Relaxed structures: Cmcm AgCuS(110) on R-3m NaYS2(10-14)

1 cell of AgCuS(110) on 1 of NaYS2(10-14), with [1-10] along [1-210]; the film is strained by +1.7% and −1.5% in the plane and −0.5% along its normal. The learned potential PET-MAD placed the film on the substrate, for up to three pairs of terminations. DFT then relaxed up to 6 Å on each side of the interface, with the rest of the substrate held and the rest of the film rigid, and the same atoms of each slab alone.

The interface (14 Ag, 14 Cu, 7 Na, 28 S and 7 Y atoms), relaxed in r2SCAN+rVV10:
70
Lattice="3.9587 0 0 0 7.9919 0 0 0 56" pbc="T T F"
S 1.982 6.346 6.995
Na 0.003 4.247 7.116
S 1.98 2.053 7.194
Y 0.002 0.126 7.279
S 0 0.292 9.919
Y 1.979 2.21 9.924
Na 1.978 6.169 9.913
S 3.958 4.085 10.014
S 1.979 2.248 12.685
Na 0 0.148 12.756
Y 0 4.144 12.756
S 1.979 6.041 12.827
S 0 4.208 15.497
S 0 0.01 15.639
Na 1.979 2.109 15.568
Y 1.979 6.105 15.568
S 1.979 6.169 18.309
Y 0 0.074 18.38
Na 0 4.07 18.38
S 1.979 1.971 18.451
S 0.01 0.146 21.123
Y 1.991 2.039 21.186
Na 1.991 6.034 21.194
S 0.014 3.933 21.27
S 1.998 2.105 23.915
Y 0.03 4.056 24.012
S 2.005 5.92 24.065
Na 0.015 7.986 24.106
Cu 2.047 5.087 26.175
Ag 2.146 2.253 26.508
S 0.066 4.079 26.828
Ag 0.054 6.552 27.515
S 2.029 0.109 27.652
Cu 0.377 4.217 29.059
Cu 3.116 0.266 29.482
S 2.344 4.258 30.095
Ag 1.259 2.107 30.546
Ag 1.17 6.369 30.57
S 3.848 0.277 31.497
Cu 2.363 4.273 32.335
Cu 1.853 0.278 32.616
S 0.368 4.273 33.453
Ag 3.118 2.275 34.165
Ag 3.119 6.272 34.163
S 1.911 0.277 34.875
Cu 0.426 4.273 35.712
Cu 3.874 0.278 35.993
S 2.389 4.273 36.831
Ag 1.181 2.275 37.542
Ag 1.182 6.272 37.541
S 3.932 0.277 38.252
Cu 2.447 4.273 39.09
Cu 1.937 0.278 39.371
S 0.452 4.273 40.208
Ag 3.203 2.275 40.92
Ag 3.204 6.272 40.918
S 1.995 0.277 41.63
Cu 0.51 4.273 42.467
Cu 0 0.278 42.748
S 2.474 4.273 43.586
Ag 1.191 2.309 44.337
Ag 1.188 6.238 44.33
S 3.946 0.278 45.014
Cu 2.51 4.274 45.829
Cu 1.941 0.274 46.111
S 0.521 4.276 46.996
Ag 3.139 2.363 47.594
Ag 3.132 6.184 47.597
S 2.137 0.282 48.419
Cu 0.16 0.267 49.061

The strained slab of Cmcm AgCuS(110) alone (14 Ag, 14 Cu and 14 S atoms), relaxed in r2SCAN+rVV10:
42
Lattice="3.9587 0 0 0 7.9919 0 0 0 35.84" pbc="T T F"
S 0.259 4.22 6.591
Cu 2.231 4.636 7.35
Ag 3.286 2.176 7.583
Ag 0.081 6.559 7.56
S 2.117 0.178 8.226
Cu 0.391 4.28 9.055
Cu 0.143 0.37 9.428
S 2.369 4.349 10.225
Ag 1.197 2.351 10.957
Ag 1.198 6.352 10.959
S 3.919 0.362 11.67
Cu 2.434 4.359 12.507
Cu 1.923 0.363 12.789
S 0.439 4.359 13.626
Ag 3.189 2.361 14.337
Ag 3.19 6.357 14.336
S 1.982 0.362 15.047
Cu 0.497 4.359 15.885
Cu 3.945 0.363 16.166
S 2.46 4.359 17.003
Ag 1.252 2.361 17.715
Ag 1.253 6.357 17.713
S 0.045 0.362 18.425
Cu 2.518 4.359 19.262
Cu 2.008 0.363 19.543
S 0.523 4.359 20.381
Ag 3.273 2.361 21.092
Ag 3.275 6.357 21.091
S 2.066 0.362 21.802
Cu 0.581 4.359 22.64
Cu 0.071 0.363 22.921
S 2.545 4.359 23.758
Ag 1.262 2.395 24.509
Ag 1.259 6.323 24.502
S 0.058 0.364 25.187
Cu 2.581 4.359 26.001
Cu 2.012 0.359 26.284
S 0.592 4.362 27.169
Ag 3.21 2.449 27.767
Ag 3.203 6.27 27.769
S 2.208 0.368 28.592
Cu 0.231 0.352 29.234
